Relaxed surfaces of GaZnAl2 (R-3m)

Miller indices refer to the conventional cell with roughly a = 2.8 Å, c = 56.0 Å. A slab's termination, or an adsorbate's site, needn't be the most stable one. Unless it was free, the lattice is the bulk crystal's, which may come from another functional.

A (0001) slab (4 Al, 2 Ga and 2 Zn atoms), relaxed in r2SCAN+rVV10:
8
Lattice="2.8213 0 0 -1.4107 2.4433 0 0 0 29.7752" pbc="T T F"
Ga 0 0 6.99
Zn 0 1.629 9.277
Al 1.411 0.814 11.454
Al 0 0 13.742
Al 0 1.629 16.034
Al 1.411 0.814 18.321
Zn 0 0 20.498
Ga 0 1.629 22.785
